Relaxed structures: R-3c Al2O3(0001) on P-3m1 MgCl2(0001)

4 cells of Al2O3(0001) on 7 of MgCl2(0001), with [1-210] along [5-4-10]; the film is strained by +0.7% and +0.7% in the plane and −0.2% along its normal. The learned potential PET-MAD placed the film on the substrate, for up to three pairs of terminations. DFT then relaxed up to 6 Å on each side of the interface, with the rest of the substrate held and the rest of the film rigid, and the same atoms of each slab alone.

The interface (64 Al, 56 Cl, 28 Mg and 96 O atoms), relaxed in r2SCAN+rVV10:
244
Lattice="-1.8074 9.3914 0 -7.2295 -6.261 0 0 0 51.84" pbc="T T F"
Cl -7.233 -2.091 6.697
Cl -3.618 -2.091 6.697
Cl -5.426 1.04 6.697
Cl -1.811 1.04 6.697
Cl -7.233 4.17 6.697
Cl -3.618 4.17 6.697
Cl -1.811 7.301 6.697
Mg -5.429 -3.135 8.075
Mg -7.236 -0.005 8.075
Mg -3.621 -0.005 8.075
Mg -0.006 -0.005 8.075
Mg -5.429 3.126 8.075
Mg -1.814 3.126 8.075
Mg -3.621 6.256 8.075
Cl -7.234 -4.179 9.439
Cl -5.427 -1.048 9.439
Cl -1.812 -1.048 9.439
Cl -7.234 2.082 9.439
Cl -3.62 2.082 9.439
Cl -5.427 5.213 9.439
Cl -1.812 5.213 9.439
Cl -7.229 -2.087 12.533
Cl -3.615 -2.087 12.533
Cl -5.422 1.043 12.533
Cl -1.807 1.044 12.533
Cl -7.229 4.174 12.533
Cl -3.615 4.174 12.533
Cl -1.807 7.304 12.533
Mg -5.422 -3.131 13.899
Mg -7.229 0 13.899
Mg -3.615 0 13.899
Mg 0 0 13.899
Mg -5.422 3.13 13.899
Mg -1.807 3.131 13.899
Mg -3.615 6.261 13.899
Cl -7.229 -4.174 15.265
Cl -5.422 -1.043 15.265
Cl -1.807 -1.044 15.265
Cl -7.229 2.087 15.265
Cl -3.615 2.087 15.265
Cl -5.422 5.217 15.265
Cl -1.807 5.217 15.265
Cl -7.229 -2.087 18.377
Cl -3.615 -2.087 18.377
Cl -5.422 1.043 18.377
Cl -1.807 1.044 18.377
Cl -7.229 4.174 18.377
Cl -3.615 4.174 18.377
Cl -1.807 7.304 18.377
Mg -5.422 -3.131 19.743
Mg -7.229 0 19.743
Mg -3.615 0 19.743
Mg 0 0 19.743
Mg -5.422 3.13 19.743
Mg -1.807 3.131 19.743
Mg -3.615 6.261 19.743
Cl -7.229 -4.174 21.11
Cl -5.422 -1.043 21.11
Cl -1.807 -1.044 21.11
Cl -7.229 2.087 21.11
Cl -3.615 2.087 21.11
Cl -5.422 5.217 21.11
Cl -1.807 5.217 21.11
Cl -7.17 -2.079 24.134
Cl -3.58 4.143 24.138
Cl -3.583 -2.06 24.203
Cl -1.785 0.999 24.224
Cl -5.355 1.055 24.188
Cl -7.193 4.173 24.152
Cl -1.805 7.329 24.158
Mg -5.386 -3.137 25.541
Mg -7.214 0.014 25.492
Mg -5.396 3.142 25.548
Mg -1.742 3.147 25.501
Mg -3.58 6.212 25.508
Mg -3.597 0.004 25.608
Mg -8.97 3.134 25.563
Cl -7.186 -4.166 26.88
Cl -5.427 -1.011 26.924
Cl -7.192 2.072 26.887
Cl -3.536 2.133 26.945
Cl -5.383 5.21 26.884
Cl -1.765 5.216 26.86
Cl -1.787 -1.119 26.984
Al -3.689 7.571 29.608
Al -6.387 -0.289 29.736
Al -2.804 2.834 29.687
O -7.113 -4.469 29.936
O -6.051 -1.938 29.92
O -3.484 -1.331 29.898
O -7.997 0.224 29.888
O -5.145 0.853 29.893
O -2.427 1.196 29.903
O -6.944 2.762 29.924
O -4.395 3.375 29.904
O -1.558 3.97 29.894
Al -7.306 4.415 29.922
O -6.059 5.558 29.921
O -3.336 5.926 29.88
O -2.439 8.676 29.92
Al -7.324 -2.889 30.777
Al -3.686 0.237 30.775
Al -8.21 1.791 30.773
Al -4.582 4.955 30.765
Al -4.586 -2.364 31.044
Al -5.493 2.324 31.041
Al -1.89 5.462 31.027
Al -0.988 0.758 31.052
O -5.899 -3.39 32.042
O -7.59 -1.435 32.04
O -4.815 -0.73 32.039
O -6.803 1.31 32.042
O -3.972 1.7 32.041
O -8.479 3.27 32.043
O -5.731 3.968 32.035
O -3.196 4.458 32.038
O -2.092 7.092 32.046
O -2.293 -0.241 32.051
O -1.203 2.402 32.053
O -4.873 6.393 32.051
Al -6.403 -0.284 32.913
Al -2.79 2.853 32.908
Al -7.305 4.414 32.935
Al -3.688 7.545 32.902
Al -7.311 -2.892 33.373
Al -3.689 0.241 33.376
Al -8.209 1.801 33.372
Al -4.593 4.942 33.37
O -6.881 -4.499 34.216
O -6.125 -1.718 34.215
O -3.267 -1.369 34.216
O -7.785 0.197 34.216
O -5.297 0.677 34.216
O -2.51 1.413 34.215
O -7.029 2.978 34.215
O -4.17 3.327 34.216
O -1.682 3.807 34.216
O -6.201 5.372 34.216
O -3.414 6.109 34.215
O -2.586 8.503 34.216
Al -4.595 -2.369 35.047
Al -0.98 0.762 35.047
Al -5.499 2.327 35.047
Al -1.884 5.458 35.047
Al -6.402 -0.282 35.537
Al -2.788 2.849 35.537
Al -7.306 4.414 35.537
Al -3.691 7.544 35.537
O -5.7 -3.326 36.368
O -7.731 -1.283 36.368
O -4.872 -0.933 36.368
O -2.085 -0.196 36.368
O -6.604 1.369 36.368
O -4.116 1.848 36.368
O -1.257 2.198 36.368
O -8.634 3.413 36.368
O -5.775 3.763 36.368
O -2.989 4.5 36.368
O -5.02 6.544 36.368
O -2.16 6.894 36.368
Al -7.306 -2.891 37.2
Al -3.691 0.24 37.2
Al -8.209 1.805 37.2
Al -4.595 4.935 37.2
Al -4.595 -2.369 37.691
Al -0.98 0.762 37.691
Al -5.498 2.327 37.691
Al -1.884 5.457 37.691
O -7.029 -4.326 38.521
O -6.201 -1.932 38.522
O -3.414 -1.196 38.521
O -7.932 0.369 38.521
O -5.074 0.718 38.523
O -2.586 1.198 38.522
O -7.104 2.764 38.522
O -4.318 3.5 38.521
O -1.459 3.849 38.523
O -5.978 5.414 38.523
O -3.49 5.894 38.522
O -2.363 8.545 38.523
Al -6.402 -0.282 39.353
Al -2.788 2.849 39.353
Al -7.306 4.414 39.353
Al -3.692 7.544 39.353
Al -7.306 -2.891 39.844
Al -3.691 0.24 39.844
Al -8.21 1.805 39.844
Al -4.595 4.936 39.844
O -5.775 -3.541 40.675
O -7.507 -1.239 40.675
O -5.02 -0.761 40.675
O -2.16 -0.411 40.675
O -6.679 1.154 40.675
O -3.893 1.891 40.675
O -1.405 2.37 40.675
O -8.411 3.456 40.675
O -5.923 3.935 40.675
O -3.064 4.285 40.675
O -4.796 6.587 40.675
O -2.309 7.065 40.675
Al -4.595 -2.369 41.513
Al -0.98 0.761 41.513
Al -5.498 2.327 41.513
Al -1.884 5.457 41.513
Al -6.402 -0.282 41.975
Al -2.787 2.849 41.975
Al -7.306 4.414 41.975
Al -3.691 7.544 41.975
O -7.084 -4.529 42.846
O -5.999 -1.879 42.846
O -3.469 -1.398 42.846
O -7.987 0.167 42.846
O -5.22 0.867 42.845
O -2.384 1.251 42.846
O -6.902 2.816 42.846
O -4.373 3.297 42.846
O -1.605 3.998 42.845
O -6.124 5.563 42.845
O -3.288 5.947 42.846
O -2.509 8.694 42.845
Al -7.306 -2.89 43.845
Al -3.692 0.24 43.845
Al -8.21 1.805 43.845
Al -4.595 4.936 43.845
Al -4.595 -2.368 44.112
Al -0.98 0.762 44.112
Al -5.499 2.327 44.112
Al -1.884 5.458 44.112
O -5.856 -3.33 44.983
O -7.65 -1.416 44.984
O -4.798 -0.794 44.983
O -2.241 -0.2 44.983
O -6.76 1.366 44.983
O -4.035 1.714 44.984
O -1.183 2.336 44.983
O -8.554 3.28 44.984
O -5.702 3.901 44.983
O -3.145 4.496 44.983
O -4.939 6.41 44.984
O -2.087 7.032 44.983
Al -6.404 -0.281 45.161
Al -2.789 2.849 45.161
Al -7.307 4.414 45.161
Al -3.692 7.545 45.161

The strained slab of R-3c Al2O3(0001) alone (64 Al and 96 O atoms), relaxed in r2SCAN+rVV10:
160
Lattice="-1.8074 9.3914 0 -7.2295 -6.261 0 0 0 28.8" pbc="T T F"
Al -6.401 -0.286 6.726
Al -2.786 2.844 6.726
Al -7.305 4.41 6.726
Al -3.69 7.54 6.726
O -7.104 -4.468 6.859
O -6.043 -1.935 6.859
O -3.489 -1.337 6.859
O -8.008 0.228 6.859
O -5.152 0.848 6.859
O -2.428 1.196 6.859
O -6.947 2.761 6.86
O -4.393 3.359 6.859
O -1.537 3.978 6.859
O -6.056 5.544 6.859
O -3.332 5.892 6.859
O -2.441 8.675 6.859
Al -7.304 -2.895 7.725
Al -3.69 0.236 7.725
Al -8.209 1.8 7.726
Al -4.594 4.931 7.725
Al -4.594 -2.373 7.993
Al -0.979 0.757 7.994
Al -5.497 2.322 7.993
Al -1.883 5.453 7.993
O -5.902 -3.385 8.998
O -7.582 -1.435 8.997
O -4.816 -0.734 8.998
O -2.288 -0.255 8.998
O -6.806 1.311 8.998
O -3.967 1.695 8.997
O -1.201 2.397 8.997
O -8.485 3.261 8.997
O -5.719 3.962 8.997
O -3.191 4.441 8.997
O -4.871 6.391 8.998
O -2.105 7.092 8.998
Al -6.401 -0.286 9.873
Al -2.786 2.844 9.873
Al -7.305 4.41 9.873
Al -3.69 7.54 9.873
Al -7.305 -2.895 10.328
Al -3.69 0.236 10.328
Al -8.208 1.801 10.328
Al -4.594 4.931 10.328
O -6.88 -4.504 11.171
O -6.124 -1.722 11.17
O -3.265 -1.373 11.171
O -7.784 0.192 11.171
O -5.295 0.672 11.171
O -2.509 1.408 11.17
O -7.027 2.973 11.17
O -4.169 3.322 11.171
O -1.681 3.802 11.171
O -6.199 5.368 11.171
O -3.413 6.104 11.17
O -2.584 8.498 11.171
Al -4.594 -2.373 12.002
Al -0.979 0.757 12.002
Al -5.497 2.322 12.002
Al -1.883 5.453 12.002
Al -6.401 -0.287 12.493
Al -2.786 2.844 12.493
Al -7.305 4.409 12.493
Al -3.69 7.54 12.493
O -5.699 -3.331 13.323
O -7.729 -1.287 13.324
O -4.87 -0.937 13.323
O -2.084 -0.201 13.323
O -6.602 1.365 13.323
O -4.115 1.843 13.324
O -1.255 2.193 13.323
O -8.633 3.408 13.324
O -5.774 3.758 13.323
O -2.988 4.495 13.323
O -5.018 6.539 13.324
O -2.159 6.889 13.323
Al -7.304 -2.896 14.155
Al -3.689 0.235 14.155
Al -8.208 1.8 14.155
Al -4.593 4.931 14.155
Al -4.593 -2.374 14.646
Al -0.979 0.757 14.646
Al -5.497 2.322 14.646
Al -1.882 5.453 14.646
O -7.027 -4.331 15.477
O -6.199 -1.937 15.478
O -3.413 -1.2 15.477
O -7.931 0.365 15.477
O -5.072 0.714 15.478
O -2.584 1.194 15.478
O -7.103 2.759 15.478
O -4.316 3.495 15.477
O -1.458 3.844 15.478
O -5.976 5.409 15.478
O -3.488 5.889 15.478
O -2.361 8.54 15.478
Al -6.401 -0.286 16.308
Al -2.786 2.844 16.308
Al -7.305 4.409 16.308
Al -3.69 7.54 16.308
Al -7.305 -2.895 16.799
Al -3.69 0.235 16.799
Al -8.208 1.8 16.799
Al -4.593 4.931 16.799
O -5.774 -3.546 17.63
O -7.506 -1.244 17.63
O -5.018 -0.766 17.63
O -2.159 -0.416 17.63
O -6.677 1.15 17.63
O -3.891 1.887 17.63
O -1.404 2.365 17.63
O -8.41 3.452 17.63
O -5.922 3.93 17.63
O -3.063 4.28 17.63
O -4.795 6.582 17.63
O -2.307 7.061 17.63
Al -4.593 -2.374 18.468
Al -0.979 0.757 18.468
Al -5.497 2.322 18.468
Al -1.882 5.452 18.468
Al -6.4 -0.287 18.93
Al -2.786 2.844 18.93
Al -7.304 4.409 18.93
Al -3.689 7.54 18.93
O -7.082 -4.534 19.802
O -5.997 -1.884 19.802
O -3.467 -1.403 19.802
O -7.986 0.162 19.802
O -5.219 0.863 19.801
O -2.382 1.247 19.802
O -6.901 2.812 19.802
O -4.371 3.293 19.802
O -1.604 3.993 19.801
O -6.123 5.559 19.801
O -3.286 5.942 19.802
O -2.508 8.689 19.801
Al -7.305 -2.895 20.8
Al -3.69 0.236 20.8
Al -8.209 1.801 20.8
Al -4.594 4.931 20.8
Al -4.594 -2.373 21.067
Al -0.979 0.758 21.067
Al -5.497 2.323 21.067
Al -1.882 5.453 21.067
O -5.855 -3.335 21.938
O -7.649 -1.421 21.939
O -4.797 -0.799 21.938
O -2.24 -0.204 21.938
O -6.758 1.361 21.938
O -4.034 1.71 21.939
O -1.182 2.331 21.938
O -8.553 3.275 21.939
O -5.7 3.897 21.938
O -3.144 4.492 21.938
O -4.938 6.406 21.939
O -2.086 7.027 21.938
Al -6.402 -0.286 22.116
Al -2.787 2.845 22.116
Al -7.306 4.41 22.116
Al -3.691 7.54 22.116
